Relaxed structures: P63/mmc NiAs(10-10) on Pm-3m VTc(110)

2 cells of NiAs(10-10) on 3 of VTc(110), with [0001] along [1-11]; the film is strained by +4.0% and +2.4% in the plane and −3.0% along its normal. The learned potential PET-MAD placed the film on the substrate, for up to three pairs of terminations. DFT then relaxed up to 6 Å on each side of the interface, with the rest of the substrate held and the rest of the film rigid, and the same atoms of each slab alone.

The interface (16 As, 16 Ni, 18 Tc and 18 V atoms), relaxed in r2SCAN+rVV10:
68
Lattice="3.0031 4.247 0 -6.0062 4.247 0 0 0 36" pbc="T T F"
V -2.996 2.121 6.565
V 0.007 2.121 6.565
Tc -4.497 4.243 6.592
Tc -1.494 4.243 6.592
Tc 1.51 4.243 6.592
V -2.996 6.368 6.565
Tc -1.501 2.121 8.617
V -6.004 4.245 8.594
V -3.001 4.245 8.594
V 0.003 4.245 8.594
Tc -4.504 6.368 8.617
Tc -1.501 6.368 8.617
V -0.001 2.123 10.715
Tc -4.504 4.246 10.708
Tc -1.501 4.246 10.708
Tc 1.502 4.246 10.708
V -3.004 6.37 10.715
V -0.001 6.37 10.715
V -0.003 0.002 12.827
Tc -1.502 2.123 12.834
Tc 1.498 2.131 12.821
V -3.002 4.243 12.827
V -0.001 4.246 12.835
Tc -1.499 6.361 12.821
Tc -4.505 4.247 14.904
V -3.004 6.37 14.926
V -2.982 2.126 14.959
V -0.023 2.12 14.958
Tc -1.499 4.247 14.971
Tc 1.497 4.246 14.971
Tc -4.499 6.274 16.939
Tc -1.508 6.466 16.938
Tc -1.502 2.124 17.107
V -3.057 4.216 17.058
V -0.002 4.246 17.086
V -5.955 4.279 17.054
As 1.591 3.339 18.955
As -1.59 5.163 18.957
Ni -0.722 3.145 19.707
Ni -3.83 5.31 19.668
Ni 0.722 5.355 19.71
Ni -2.172 7.441 19.661
As 0.004 1.068 20.642
As -3.006 3.187 20.642
As -3.001 6.377 21.718
As 0 4.25 21.761
Ni 0.752 2.127 22.736
Ni -2.259 4.244 22.69
Ni 2.26 4.26 22.689
Ni -0.749 6.376 22.735
As -1.501 2.128 23.684
As -4.504 4.252 23.684
As 1.503 3.191 24.75
As -1.5 5.314 24.75
Ni -0.742 3.199 25.718
Ni -3.745 5.322 25.718
Ni 0.743 5.305 25.717
Ni -2.26 7.429 25.717
As 0.001 1.067 26.601
As -3.002 3.19 26.601
As 0.002 4.251 27.875
As -3.002 6.375 27.875
Ni 0.719 2.079 28.557
Ni -2.284 4.203 28.557
Ni 2.286 4.297 28.555
Ni -0.717 6.42 28.555
As -1.499 2.126 29.564
As -4.503 4.249 29.564

The strained slab of P63/mmc NiAs(10-10) alone (16 As and 16 Ni atoms), relaxed in r2SCAN+rVV10:
32
Lattice="3.0031 4.247 0 -6.0062 4.247 0 0 0 24" pbc="T T F"
As 1.499 3.187 6.599
As -1.496 5.322 6.599
Ni -0.722 3.227 7.636
Ni 0.724 5.28 7.638
Ni -3.729 5.354 7.637
Ni -2.275 7.401 7.636
As 0.002 1.07 8.316
As -3.003 3.191 8.316
As 0 4.253 9.596
As -3.002 6.378 9.596
Ni 0.744 2.12 10.524
Ni -2.258 4.247 10.531
Ni 2.259 4.263 10.53
Ni -0.741 6.389 10.523
As -1.5 2.131 11.475
As -4.504 4.254 11.475
As 1.503 3.193 12.541
As -1.5 5.317 12.541
Ni -0.741 3.201 13.509
Ni -3.744 5.325 13.509
Ni 0.743 5.308 13.509
Ni -2.26 7.431 13.509
As 0.002 1.069 14.393
As -3.001 3.193 14.393
As 0.002 4.254 15.667
As -3.001 6.378 15.667
Ni 0.72 2.082 16.348
Ni -2.284 4.205 16.348
Ni 2.286 4.3 16.346
Ni -0.717 6.423 16.346
As -1.499 2.129 17.355
As -4.502 4.252 17.355
